Relaxed structures: Fm-3m TiN(100) on P63/mmc Zr2N2S(0001)

6 cells of TiN(100) on 5 of Zr2N2S(0001), with [01-1] along [1-100]; the film is strained by +4.5% and +0.6% in the plane and −0.8% along its normal. The learned potential PET-MAD placed the film on the substrate, for up to three pairs of terminations. DFT then relaxed up to 6 Å on each side of the interface, with the rest of the substrate held and the rest of the film rigid, and the same atoms of each slab alone.

The interface (76 N, 20 S, 36 Ti and 40 Zr atoms), relaxed in r2SCAN+rVV10:
172
Lattice="0 6.2557 0 -9.0293 -3.1279 0 0 0 50.4" pbc="T T F"
N -7.221 -2.076 6.915
N -9.027 1.052 6.915
N -5.415 1.052 6.915
N -1.803 1.052 6.915
N -3.609 4.18 6.915
Zr -9.027 -1.035 7.453
Zr -5.415 -1.035 7.453
Zr -7.221 2.093 7.453
Zr -3.609 2.092 7.453
Zr -1.804 5.22 7.453
S -7.223 0.002 9.327
S -3.611 0.002 9.327
S 0 0.002 9.327
S -5.417 3.13 9.327
S -1.806 3.13 9.327
Zr -5.42 -1.042 11.223
Zr -7.226 2.085 11.223
Zr -3.615 2.085 11.223
Zr -0.003 2.085 11.223
Zr -1.809 5.213 11.223
N -7.223 -2.085 11.658
N -5.418 1.043 11.658
N -1.806 1.043 11.658
N -3.612 4.17 11.658
N 0 4.17 11.658
N -5.418 -1.043 13.4
N -7.223 2.085 13.4
N -3.612 2.085 13.4
N 0 2.085 13.4
N -1.806 5.213 13.4
Zr -7.223 -2.085 13.845
Zr -5.418 1.043 13.845
Zr -1.806 1.043 13.845
Zr -3.612 4.17 13.845
Zr 0 4.17 13.845
S -7.223 0 15.739
S -3.612 0 15.739
S 0 0 15.739
S -5.418 3.128 15.739
S -1.806 3.128 15.739
Zr -7.223 -2.085 17.634
Zr -5.418 1.043 17.634
Zr -1.806 1.043 17.634
Zr -3.612 4.17 17.634
Zr 0 4.17 17.634
N -5.418 -1.043 18.079
N -7.223 2.085 18.079
N -3.612 2.085 18.079
N 0 2.085 18.079
N -1.806 5.213 18.079
N -7.223 -2.085 19.821
N -5.418 1.043 19.821
N -1.806 1.043 19.821
N -3.612 4.17 19.821
N 0 4.17 19.821
Zr -5.418 -1.043 20.265
Zr -7.223 2.085 20.265
Zr -3.612 2.085 20.265
Zr 0 2.085 20.265
Zr -1.806 5.213 20.265
S -7.223 0 22.16
S -3.612 0 22.16
S 0 0 22.16
S -5.418 3.128 22.16
S -1.806 3.128 22.16
Zr -5.418 -1.043 24.055
Zr -7.223 2.085 24.055
Zr -3.612 2.085 24.055
Zr 0 2.085 24.055
Zr -1.806 5.213 24.055
N -7.223 -2.085 24.5
N -5.418 1.043 24.5
N -1.806 1.043 24.5
N -3.612 4.17 24.5
N 0 4.17 24.5
N -5.418 -1.052 26.242
N -7.217 2.089 26.246
N -3.613 2.091 26.248
N -0.009 2.089 26.246
N -1.808 5.204 26.242
Zr -7.232 -2.082 26.677
Zr -9.019 1.046 26.677
Zr -5.416 1.031 26.667
Zr -1.806 1.032 26.667
Zr -3.611 4.173 26.669
S -7.224 -0.027 28.561
S -3.612 0 28.567
S -5.397 3.12 28.632
S -1.828 3.119 28.632
S -0.002 6.229 28.564
Zr -5.468 1.01 30.346
Zr -1.749 1.012 30.354
Zr -7.108 -2.174 30.525
Zr -0.117 4.084 30.521
Zr -3.614 4.101 30.562
N -8.832 -1.104 30.916
N -5.319 -0.959 30.945
N -7.42 2.019 30.914
N -1.914 5.297 30.945
N -3.611 2 31.055
N -6.699 3.856 32.916
N -3.623 3.923 32.924
N -0.549 3.851 32.918
Ti -8.351 -0.959 33.015
Ti -5.173 -0.822 33.011
Ti -7.925 2.167 33.019
Ti -2.078 5.433 33.011
N -6.577 0.663 33.058
N -0.675 0.671 33.051
Ti -4.949 2.243 33.065
Ti -2.295 2.245 33.066
N -3.623 0.577 33.163
N -8.153 -0.888 35.078
N -5.136 -0.895 35.103
Ti -6.585 0.692 35.108
Ti -3.622 0.673 35.143
Ti -0.659 0.689 35.106
N -8.123 2.236 35.078
N -5.128 2.255 35.094
N -2.119 2.256 35.094
Ti -6.692 3.812 35.053
Ti -3.625 3.819 35.072
Ti -0.556 3.813 35.054
N -2.111 5.358 35.103
Ti -8.166 -0.892 37.161
Ti -5.15 -0.9 37.181
N -6.634 0.668 37.205
N -3.624 0.671 37.219
N -0.613 0.67 37.203
Ti -8.113 2.234 37.16
Ti -5.118 2.264 37.167
Ti -2.126 2.261 37.166
N -6.635 3.808 37.184
N -3.623 3.816 37.191
N -0.61 3.806 37.184
Ti -2.095 5.35 37.179
N -8.136 -0.887 39.258
N -5.127 -0.887 39.258
Ti -6.634 0.677 39.282
Ti -3.624 0.677 39.282
Ti -0.615 0.677 39.282
N -8.136 2.241 39.258
N -5.127 2.241 39.258
N -2.117 2.241 39.258
Ti -6.634 3.805 39.282
Ti -3.624 3.805 39.282
Ti -0.615 3.805 39.282
N -2.117 5.369 39.258
Ti -8.138 -0.888 41.348
Ti -5.128 -0.888 41.348
Ti -8.138 2.239 41.348
Ti -5.128 2.24 41.348
Ti -2.118 2.239 41.348
Ti -2.118 5.367 41.348
N -6.631 0.676 41.368
N -3.622 0.676 41.368
N -0.612 0.676 41.368
N -6.631 3.804 41.368
N -3.622 3.804 41.368
N -0.612 3.804 41.368
Ti -6.631 0.675 43.324
Ti -3.622 0.675 43.324
Ti -0.612 0.675 43.324
Ti -6.631 3.803 43.324
Ti -3.622 3.803 43.324
Ti -0.612 3.803 43.324
N -8.134 -0.887 43.481
N -5.125 -0.887 43.481
N -8.134 2.241 43.481
N -5.125 2.241 43.481
N -2.115 2.241 43.481
N -2.115 5.369 43.481

The strained slab of Fm-3m TiN(100) alone (36 N and 36 Ti atoms), relaxed in r2SCAN+rVV10:
72
Lattice="0 6.2557 0 -9.0293 -3.1279 0 0 0 24" pbc="T T F"
N -6.633 0.668 6.752
N -3.624 0.667 6.752
N -0.614 0.667 6.752
N -6.634 3.795 6.752
N -3.624 3.796 6.752
N -0.614 3.796 6.752
Ti -8.139 -0.896 6.903
Ti -5.129 -0.897 6.903
Ti -8.138 2.232 6.903
Ti -5.129 2.231 6.903
Ti -2.119 2.231 6.903
Ti -2.119 5.358 6.903
N -8.138 -0.896 8.858
N -5.128 -0.896 8.858
Ti -6.633 0.668 8.895
Ti -3.623 0.668 8.896
Ti -0.614 0.669 8.896
N -8.139 2.232 8.858
N -5.129 2.232 8.858
N -2.119 2.231 8.858
Ti -6.633 3.796 8.895
Ti -3.623 3.795 8.896
Ti -0.614 3.794 8.896
N -2.119 5.359 8.858
Ti -8.138 -0.896 10.946
Ti -5.129 -0.897 10.946
Ti -8.138 2.232 10.946
Ti -5.129 2.232 10.946
Ti -2.119 2.232 10.947
Ti -2.119 5.359 10.947
N -6.633 0.668 10.983
N -3.624 0.668 10.983
N -0.614 0.668 10.983
N -6.633 3.795 10.983
N -3.624 3.796 10.983
N -0.614 3.796 10.983
N -8.137 -0.896 13.035
N -5.127 -0.896 13.035
N -8.137 2.232 13.035
N -5.127 2.232 13.035
N -2.117 2.232 13.035
N -2.117 5.36 13.035
Ti -6.635 0.668 13.058
Ti -3.625 0.669 13.058
Ti -0.615 0.668 13.058
Ti -6.635 3.796 13.058
Ti -3.625 3.796 13.058
Ti -0.615 3.796 13.058
Ti -8.138 -0.897 15.124
Ti -5.129 -0.897 15.124
N -6.632 0.667 15.144
N -3.622 0.667 15.144
N -0.612 0.667 15.144
Ti -8.138 2.231 15.124
Ti -5.129 2.231 15.124
Ti -2.119 2.231 15.124
N -6.632 3.795 15.144
N -3.622 3.795 15.144
N -0.612 3.795 15.144
Ti -2.119 5.358 15.124
Ti -6.632 0.666 17.1
Ti -3.622 0.666 17.1
Ti -0.612 0.666 17.1
Ti -6.632 3.794 17.1
Ti -3.622 3.794 17.1
Ti -0.612 3.794 17.1
N -8.135 -0.896 17.257
N -5.125 -0.895 17.257
N -8.135 2.232 17.257
N -5.125 2.232 17.257
N -2.115 2.232 17.257
N -2.115 5.36 17.257
